Relaxed crystal structures

LiGaTi2O6 (C2/m), relaxed in r2SCAN:
{"group": "C2/m", "cell": {"a": 5.167, "b": 8.787, "c": 5.222, "beta": 110.32}, "sites": [["Li", "2c", 0, 0, 0.5], ["Ga", "2b", 0, 0.5, 0], ["Ti", "4g", 0, 0.1663, 0], ["O", "4i", 0.2171, 0, 0.2142], ["O", "8j", 0.2423, 0.3379, 0.1996]]}

CuGaTi2O6 (C2/m), relaxed in r2SCAN:
{"group": "C2/m", "cell": {"a": 15.481, "b": 2.968, "c": 5.967, "beta": 112.55}, "sites": [["Ga", "2a", 0, 0, 0], ["Cu", "2d", 0, 0.5, 0.5], ["Ti", "4i", 0.3242, 0, 0.9543], ["O", "4i", 0.1415, 0, 0.195], ["O", "4i", 0.4678, 0, 0.1705], ["O", "4i", 0.8059, 0, 0.1676]]}

LiGaTi2O6 (P-31m), relaxed in r2SCAN:
{"group": "P-31m", "cell": {"a": 4.931, "c": 4.579}, "sites": [["Li", "1a", 0, 0, 0], ["Ga", "1b", 0, 0, 0.5], ["Ti", "2c", "1/3", "2/3", 0], ["O", "6k", 0.3296, 0, 0.2317]]}

LiGaTi2O6 (R3), relaxed in r2SCAN:
{"group": "R3", "cell": {"a": 5.009, "c": 13.643}, "sites": [["Ga", "3a", 0, 0, 0.357], ["Li", "3a", 0, 0, 0.6426], ["Ti", "3a", 0, 0, 0.148], ["Ti", "3a", 0, 0, 0.8605], ["O", "9b", 0.312, 0.0319, 0.2542], ["O", "9b", 0.6817, 1.0011, 0.7593]]}

LiGaTi2O6 (Cm), relaxed in r2SCAN:
{"group": "Cm", "cell": {"a": 13.988, "b": 2.94, "c": 4.891, "beta": 91.38}, "sites": [["Ga", "2a", 0, 0, 0], ["Ti", "2a", 0.6523, 0, 0.5276], ["Ti", "2a", 0.3537, 0, 0.4762], ["Li", "2a", 0.2216, 0, 0.0636], ["O", "2a", 0.1047, 0, 0.2991], ["O", "2a", 0.9045, 0, 0.6817], ["O", "2a", 0.5686, 0, 0.8155], ["O", "2a", 0.437, 0, 0.1835], ["O", "2a", 0.228, 0, 0.6922], ["O", "2a", 0.7751, 0, 0.2889]]}

LiGaTi2O6 (C2/m), relaxed in r2SCAN:
{"group": "C2/m", "cell": {"a": 14.644, "b": 2.925, "c": 4.743, "beta": 90.22}, "sites": [["Ga", "2a", 0, 0, 0], ["Li", "2c", 0, 0, 0.5], ["Ti", "4i", 0.6605, 0, 0.508], ["O", "4i", 0.1051, 0, 0.2844], ["O", "4i", 0.5548, 0, 0.7688], ["O", "4i", 0.2201, 0, 0.6971]]}

LiGaTiGeO6 (Cm), relaxed in r2SCAN:
{"group": "Cm", "cell": {"a": 13.825, "b": 2.907, "c": 4.868, "beta": 91.52}, "sites": [["Ga", "2a", 0, 0, 0], ["Ge", "2a", 0.6525, 0, 0.5372], ["Ti", "2a", 0.3514, 0, 0.4727], ["Li", "2a", 0.2088, 0, 0.0682], ["O", "2a", 0.098, 0, 0.3317], ["O", "2a", 0.9031, 0, 0.6742], ["O", "2a", 0.5719, 0, 0.8335], ["O", "2a", 0.4308, 0, 0.1733], ["O", "2a", 0.2251, 0, 0.6992], ["O", "2a", 0.7643, 0, 0.2938]]}

LiGaTiSiO6 (Cm), relaxed in PBEsol:
{"group": "Cm", "cell": {"a": 13.707, "b": 2.845, "c": 4.777, "beta": 93.75}, "sites": [["Si", "2a", 0, 0, 0], ["Ti", "2a", 0.6531, 0, 0.5334], ["Ga", "2a", 0.3626, 0, 0.4865], ["Li", "2a", 0.2286, 0, 0.0832], ["O", "2a", 0.0988, 0, 0.276], ["O", "2a", 0.9121, 0, 0.718], ["O", "2a", 0.5625, 0, 0.8306], ["O", "2a", 0.4461, 0, 0.1688], ["O", "2a", 0.2197, 0, 0.7108], ["O", "2a", 0.7771, 0, 0.3114]]}

BeGaAlTiO6 (Cm), relaxed in PBEsol:
{"group": "Cm", "cell": {"a": 14.205, "b": 2.888, "c": 4.5, "beta": 90.08}, "sites": [["Ti", "2a", 0, 0, 0], ["Al", "2a", 0.6574, 0, 0.5225], ["Ga", "2a", 0.348, 0, 0.5185], ["Be", "2a", 0.2213, 0, 0.084], ["O", "2a", 0.1199, 0, 0.2701], ["O", "2a", 0.8963, 0, 0.7303], ["O", "2a", 0.5603, 0, 0.7855], ["O", "2a", 0.4458, 0, 0.222], ["O", "2a", 0.2225, 0, 0.7316], ["O", "2a", 0.7662, 0, 0.2562]]}

LiGaTi2O6 (C2/m), relaxed in PBEsol:
{"group": "C2/m", "cell": {"a": 5.537, "b": 8.441, "c": 5.218, "beta": 118.05}, "sites": [["Ga", "2c", 0, 0, 0.5], ["Li", "2b", 0, 0.5, 0], ["Ti", "4g", 0, 0.1762, 0], ["O", "4i", 0.1843, 0, 0.2652], ["O", "8j", 0.2721, 0.3357, 0.2042]]}

LiGaTi2O6 (Cm), relaxed in r2SCAN:
{"group": "Cm", "cell": {"a": 5.573, "b": 8.368, "c": 5.162, "beta": 116.63}, "sites": [["Ga", "2a", 0, 0, 0.5], ["Li", "2a", 0.5019, 0, 0.3137], ["Ti", "4b", -0.0486, 0.185, -0.0252], ["O", "2a", 0.1449, 0, 0.2386], ["O", "2a", 0.7819, 0, 0.7046], ["O", "4b", 0.2324, 0.3326, 0.1924], ["O", "4b", 0.6803, 0.3291, 0.7652]]}

LiGaTi2O6 (P1), relaxed in r2SCAN:
{"group": "P1", "cell": {"a": 5.137, "b": 4.997, "c": 5.392, "alpha": 114.6, "beta": 99.8, "gamma": 113.23}, "sites": [["Ga", "1a", 0.667, 0.333, 0.5], ["Li", "1a", 0.8076, 0.7383, 0.1857], ["Ti", "1a", 1.1342, 0.3819, 0.1396], ["Ti", "1a", 0.3446, 0.7907, -0.1652], ["O", "1a", 0.3434, 0.4052, 0.4992], ["O", "1a", 0.9917, 0.6118, 0.4383], ["O", "1a", 0.4849, 0.8605, 0.2489], ["O", "1a", 0.7833, 0.9713, 0.949], ["O", "1a", 0.3845, 0.2106, 0.9766], ["O", "1a", -0.0318, 0.4896, 0.8568]]}

LiGaTi2O6 (Cm), relaxed in PBEsol:
{"group": "Cm", "cell": {"a": 5.191, "b": 8.736, "c": 5.242, "beta": 115.57}, "sites": [["Ga", "2a", 0.647, 0, 0.376], ["Li", "2a", 0.3342, 0, 0.6716], ["Ti", "4b", 1.006, 0.1753, 1.0141], ["O", "2a", 0.2493, 0, 0.2657], ["O", "2a", 0.7743, 0, 0.7673], ["O", "4b", 0.7681, 0.1671, 0.2398], ["O", "4b", 0.2299, 0.1798, 0.8172]]}

LiGaTiGeO6 (R3), relaxed in PBEsol:
{"group": "R3", "cell": {"a": 4.964, "c": 13.572}, "sites": [["Li", "3a", 0, 0, 0], ["Ga", "3a", 0, 0, 0.2818], ["Ti", "3a", 0, 0, 0.7852], ["Ge", "3a", 0, 0, 0.4891], ["O", "9b", 0.0196, 0.6772, 0.5514], ["O", "9b", 0.0259, 0.3058, 0.3917]]}

LiGaTiGeO6 (P1), relaxed in r2SCAN:
{"group": "P1", "cell": {"a": 5.013, "b": 5.027, "c": 5.195, "alpha": 98.77, "beta": 106.48, "gamma": 118.88}, "sites": [["Ga", "1a", 0.647, 0.647, 0.376], ["Li", "1a", 0.2813, 0.3594, 0.661], ["Ti", "1a", 0.7894, 0.18, -0.0183], ["Ge", "1a", 0.1587, 0.8538, 0.0355], ["O", "1a", 0.2386, 0.2433, 0.2598], ["O", "1a", 0.7466, 0.788, 0.7698], ["O", "1a", 0.5821, 0.9399, 0.241], ["O", "1a", 0.9379, 0.6143, 0.2436], ["O", "1a", 0.0145, 0.445, 0.8091], ["O", "1a", 0.3636, 0.0695, 0.8155]]}
